Relaxed structures: Im-3m Li(100) on Fm-3m Ca(100)

5 cells of Li(100) on 4 of Ca(100), with [012] along [011]; the film is strained by +1.1% and +1.1% in the plane and −1.7% along its normal. The learned potential PET-MAD placed the film on the substrate, for up to three pairs of terminations. DFT then relaxed up to 6 Å on each side of the interface, with the rest of the substrate held and the rest of the film rigid, and the same atoms of each slab alone.

The interface (Ca20Li35), relaxed in r2SCAN+rVV10:
55
Lattice="7.8559 0 0 0 7.8559 0 0 0 38.4" pbc="T T F"
Ca 3.927 3.919 7.563
Ca 7.855 3.919 7.563
Ca 3.927 7.847 7.563
Ca 7.855 7.847 7.563
Ca 1.961 1.96 10.247
Ca 5.889 1.96 10.247
Ca 1.961 5.888 10.247
Ca 5.889 5.888 10.247
Ca 0 0 13.008
Ca 3.928 0 13.008
Ca 0 3.928 13.008
Ca 3.928 3.928 13.008
Ca 1.969 5.888 15.74
Ca 5.894 5.892 15.738
Ca 1.961 1.973 15.764
Ca 5.896 1.96 15.752
Ca 4.003 3.91 18.402
Ca 7.835 7.852 18.42
Ca 0.005 3.972 18.588
Ca 3.876 7.837 18.559
Li 2.204 1.991 20.48
Li 6.05 2.067 20.52
Li 5.5 6.035 20.628
Li 2.065 5.268 20.708
Li 0.24 7.492 21.439
Li 4.159 3.636 22.149
Li 2.974 7.384 22.199
Li 7.311 4.849 22.284
Li 0.625 2.251 22.606
Li 5.646 0.504 22.683
Li 1.873 4.721 23.929
Li 4.958 5.946 24.038
Li 3.202 1.556 24.136
Li 0.249 7.577 24.218
Li 6.292 2.919 24.258
Li 5.665 0.612 25.882
Li 0.951 2.183 25.882
Li 4.094 3.754 25.882
Li 7.236 5.325 25.882
Li 2.522 6.897 25.882
Li 3.306 1.4 27.539
Li 6.448 2.971 27.539
Li 1.735 4.543 27.539
Li 4.877 6.114 27.539
Li 0.164 7.685 27.539
Li 5.663 0.621 29.177
Li 0.949 2.192 29.177
Li 4.091 3.763 29.177
Li 7.234 5.334 29.177
Li 2.52 6.905 29.177
Li 3.302 1.408 30.993
Li 6.445 2.979 30.993
Li 1.731 4.55 30.993
Li 4.873 6.122 30.993
Li 0.16 7.693 30.993

The strained slab of Im-3m Li(100) alone (Li35), relaxed in r2SCAN+rVV10:
35
Lattice="7.8559 0 0 0 7.8559 0 0 0 24" pbc="T T F"
Li 3.308 1.406 6.805
Li 6.45 2.977 6.805
Li 1.736 4.548 6.805
Li 4.879 6.119 6.805
Li 0.165 7.69 6.805
Li 5.666 0.618 8.651
Li 0.952 2.189 8.651
Li 4.095 3.76 8.651
Li 7.237 5.332 8.651
Li 2.523 6.903 8.651
Li 3.31 1.401 10.332
Li 6.453 2.972 10.332
Li 1.739 4.543 10.332
Li 4.881 6.114 10.332
Li 0.168 7.685 10.332
Li 5.668 0.613 12.002
Li 0.955 2.184 12.002
Li 4.097 3.755 12.002
Li 7.239 5.326 12.002
Li 2.526 6.897 12.002
Li 3.309 1.401 13.659
Li 6.452 2.972 13.659
Li 1.738 4.543 13.659
Li 4.881 6.114 13.659
Li 0.167 7.686 13.659
Li 5.666 0.622 15.296
Li 0.952 2.193 15.296
Li 4.095 3.764 15.296
Li 7.237 5.335 15.296
Li 2.523 6.906 15.296
Li 3.306 1.409 17.113
Li 6.448 2.98 17.113
Li 1.734 4.551 17.113
Li 4.877 6.122 17.113
Li 0.163 7.693 17.113
